Relaxed point defects in SbNaCs2Cl6 (Fm-3m)

Each is one defect in a periodic cell, named by the atoms that it adds and removes. Nearby atoms may have rearranged, and its site needn't be the most stable one. Unless it was free, the lattice is the bulk crystal's, which may come from another functional.

One Na vacancy (Cl72Cs24Na11Sb12, charge -1), relaxed in r2SCAN+rVV10:
119
Lattice="-10.6741 0 -10.6741 -10.6741 10.6741 0 10.6741 10.6741 -10.6741" pbc="T T T"
Cl -5.333 10.695 -18.653
Cl 0.007 10.682 -18.712
Cs -2.671 13.404 -18.676
Cl -10.651 16.012 -18.653
Cl -5.359 15.992 -18.698
Cs -7.944 18.678 -18.676
Cl -5.312 8.044 -16.038
Cl -7.977 10.65 -16.009
Sb -5.336 10.673 -16.011
Cl -2.695 10.696 -16.016
Na 0.008 10.681 -16.017
Cl 2.697 10.731 -16.01
Cl -5.361 13.303 -15.984
Cl -10.695 13.369 -16.013
Cl 0.053 13.37 -16.015
Cl -13.303 16.035 -16.035
Sb -10.674 16.011 -16.011
Cl -8.045 15.988 -15.988
Na -5.322 16.025 -16.026
Cl -2.65 15.99 -15.988
Cl -10.651 18.653 -16.012
Cl -5.358 18.697 -15.991
Cs 2.698 8.035 -13.371
Cl -5.337 10.654 -13.37
Cl 5.337 10.733 -13.37
Cs -2.64 13.371 -13.37
Cs 2.71 13.385 -13.385
Cl -10.696 16.012 -13.369
Cl 0.054 16.015 -13.371
Cs -2.671 18.677 -13.403
Cl -5.313 5.357 -13.326
Cs -8.003 7.942 -13.344
Cs -2.694 7.977 -13.315
Cl -10.684 10.661 -13.307
Cl 0.004 10.676 -13.311
Cs -13.404 13.342 -13.345
Cs -8.024 13.323 -13.323
Cl -5.36 15.985 -13.304
Cl -10.668 2.636 -10.677
Cl -13.366 5.338 -10.714
Na -10.675 5.334 -10.672
Na -0.008 5.329 -10.666
Cl -16.01 7.983 -10.709
Cl -10.683 8.033 -10.667
Cl -0.001 8.037 -10.676
Cl -18.712 10.68 -10.682
Na -16.013 10.672 -10.673
Cl -13.314 10.663 -10.664
Sb -10.684 10.663 -10.664
Cl -8.041 10.663 -10.664
Na -5.344 10.666 -10.667
Cl -2.635 10.671 -10.672
Sb 0.001 10.674 -10.675
Cl 2.637 10.678 -10.679
Na 5.343 10.682 -10.682
Cl 8.038 10.679 -10.679
Cl -10.684 13.306 -10.662
Cl 0.003 13.311 -10.675
Cl -5.336 13.369 -10.654
Cl 5.338 13.371 -10.73
Cl -7.978 16.01 -10.65
Sb -5.336 16.011 -10.674
Cl -2.695 16.015 -10.697
Na 0.008 16.017 -10.682
Cl 2.697 16.012 -10.727
Cl -5.334 18.653 -10.695
Cl 0.007 18.712 -10.682
Cl -5.339 2.69 -10.643
Cl -7.983 5.334 -10.637
Sb -5.338 5.335 -10.592
Cl -2.697 5.335 -10.621
Cl -5.336 7.976 -10.617
Cs -7.97 2.704 -7.977
Cs -2.704 2.699 -7.97
Cl -10.634 5.337 -7.982
Cl -5.342 5.333 -8.045
Cl -0.055 5.332 -7.977
Cs -13.384 7.964 -7.963
Cs -7.975 7.968 -7.97
Cs -2.71 7.96 -7.963
Cs 2.641 7.977 -7.979
Cl -5.335 10.614 -7.978
Cl -16.01 10.712 -7.982
Cl -10.684 10.666 -8.034
Cl -0.001 10.674 -8.038
Cs -2.696 13.314 -7.978
Cs 2.697 13.37 -8.033
Cl -5.312 16.038 -8.045
Cs -2.649 18.697 -8.024
Cs -8.002 13.342 -7.944
Cl 2.652 5.359 -5.362
Cl -5.313 13.325 -5.359
Sb -5.336 0.086 -5.338
Cl -5.333 2.632 -5.339
Cl -0.034 2.69 -5.336
Sb -10.59 5.338 -5.338
Cl -8.044 5.341 -5.342
Cl -2.628 5.332 -5.331
Sb -0.082 5.335 -5.335
Na 5.323 5.323 -5.323
Cl -10.635 7.983 -5.337
Cl -5.343 8.042 -5.334
Cl -0.053 7.976 -5.333
Cl -7.982 10.635 -5.334
Sb -5.337 10.588 -5.337
Cl -2.696 10.615 -5.338
Cl -13.366 10.714 -5.339
Na -10.675 10.672 -5.334
Na -0.007 10.666 -5.33
Cs -2.697 2.704 -2.703
Cl -0.035 5.335 -2.691
Cs -7.97 7.975 -2.703
Cs -2.704 7.968 -2.698
Cl -5.34 10.637 -2.691
Cs -7.964 13.381 -2.709
Cl -5.333 5.339 -2.631
Cl -10.667 10.676 -2.636
Sb -5.336 5.337 -0.085
Sb 0.006 0.005 -0.005
